Relaxed structures: KTaO3/AgTa0.5Nb0.5O3 on KTaO3(001)

Each layer is strained to the substrate's lattice, and an alloy is one ordered cell. In a superlattice, the layers' middles were held while the interfaces relaxed.

A superlattice of the two layers (Ag11K13Nb5O72Ta19), relaxed in r2SCAN:
120
Lattice="5.643 0 0 0 5.643 0 0.0063 0 47.3257" pbc="T T T"
Ta 5.603 0 -0.004
O 4.243 1.413 0.097
O 4.243 4.23 0.097
O 0.299 0 1.943
Ag 2.77 0 1.923
Ag 5.566 2.821 1.929
O 2.558 2.822 1.957
O 4.227 1.418 3.649
O 4.227 4.224 3.649
Nb 5.468 0 3.867
Ta 2.666 2.821 3.924
O 1.408 1.407 4.135
O 1.408 4.236 4.135
Ag 2.764 0 5.835
O 5.271 0 5.839
O 3.205 2.821 5.837
Ag 5.629 2.822 5.856
O 1.411 1.409 7.52
O 1.411 4.234 7.52
Ta 0.002 0 7.779
Nb 2.824 2.821 7.779
O 4.237 1.409 8.037
O 4.237 4.234 8.037
O 0.38 0 9.724
Ag 2.844 0 9.722
O 2.447 2.822 9.723
Ag 5.626 2.821 9.724
O 4.233 1.412 11.409
O 4.233 4.23 11.41
Nb 0.003 0 11.668
Ta 2.825 2.821 11.668
O 1.416 1.413 11.926
O 1.417 4.231 11.926
Ag 2.806 0 13.614
O 5.27 0 13.612
Ag 0.024 2.822 13.612
O 3.202 2.821 13.613
O 1.413 1.4 15.294
O 1.413 4.243 15.294
Nb 2.666 2.821 15.525
Ta 5.491 0 15.582
O 4.238 1.418 15.82
O 4.239 4.225 15.82
O 0.365 0 17.49
Ag 2.836 0 17.51
O 2.474 2.822 17.492
Ag 5.614 2.821 17.508
O 4.197 1.392 19.27
O 4.197 4.251 19.27
Ta 2.925 2.821 19.424
Nb 0.142 0 19.455
O 1.377 1.435 19.629
O 1.377 4.208 19.629
K 2.878 0 21.419
O 5.53 0 21.428
Ag 0.066 2.822 21.443
O 2.993 2.821 21.406
O 1.413 1.418 23.341
O 1.414 4.225 23.341
Ta 0.05 0 23.392
Ta 2.894 2.821 23.393
O 4.232 1.403 23.454
O 4.233 4.24 23.454
O 0.05 0 25.389
K 2.84 0 25.393
K 0.026 2.821 25.385
O 2.805 2.821 25.386
Ta 5.643 0 27.38
O 1.431 1.41 27.391
O 4.252 1.412 27.369
Ta 2.817 2.821 27.38
O 1.431 4.233 27.391
O 4.253 4.231 27.369
O 0.007 0 29.374
K 2.829 0 29.374
K 0.006 2.822 29.374
O 2.839 2.822 29.374
Ta 0.006 0 31.366
O 1.417 1.411 31.365
O 4.238 1.411 31.367
Ta 2.828 2.821 31.366
O 1.417 4.232 31.365
O 4.239 4.232 31.367
O 0.007 0 33.361
K 2.828 0 33.361
K 0.006 2.821 33.361
O 2.827 2.821 33.361
Ta 0.006 0 35.356
O 1.417 1.411 35.356
O 4.238 1.411 35.355
Ta 2.828 2.821 35.356
O 1.417 4.232 35.356
O 4.239 4.232 35.355
O 0.005 0 37.351
K 2.828 0 37.351
K 0.006 2.822 37.351
O 2.829 2.822 37.351
Ta 0.008 0 39.344
O 1.415 1.411 39.341
O 4.237 1.41 39.349
Ta 2.828 2.821 39.346
O 1.415 4.233 39.341
O 4.237 4.232 39.349
O 0.017 0 41.339
K 2.825 0 41.338
K 0.006 2.821 41.338
O 2.813 2.821 41.338
Ta 5.64 0 43.331
O 4.234 1.409 43.309
Ta 2.826 2.821 43.335
O 4.235 4.233 43.309
O 1.412 1.412 43.355
O 1.412 4.232 43.355
K 2.817 0 45.317
O 5.584 0 45.329
O 2.896 2.822 45.323
K 5.624 2.822 45.322
O 1.425 1.409 47.196
O 1.426 4.234 47.196
Ta 2.743 2.821 47.318
